Relaxed surfaces of AlGaS3 (P-3m1)

Miller indices refer to the conventional cell with roughly a = 3.6 Å, c = 17.8 Å. A slab's termination, or an adsorbate's site, needn't be the most stable one. Unless it was free, the lattice is the bulk crystal's, which may come from another functional.

A (0001) slab (2 Al, 2 Ga and 6 S atoms), relaxed in r2SCAN+rVV10:
10
Lattice="3.5682 0 0 -1.7841 3.0901 0 0 0 28.8257" pbc="T T F"
S 1.784 1.03 6.97
Al 0 0 8.069
S 0 2.06 9.566
Ga 0 2.06 11.756
S 1.784 1.03 12.806
S 0 2.06 16.02
Ga 1.784 1.03 17.069
S 1.784 1.03 19.26
Al 0 0 20.756
S 0 2.06 21.856
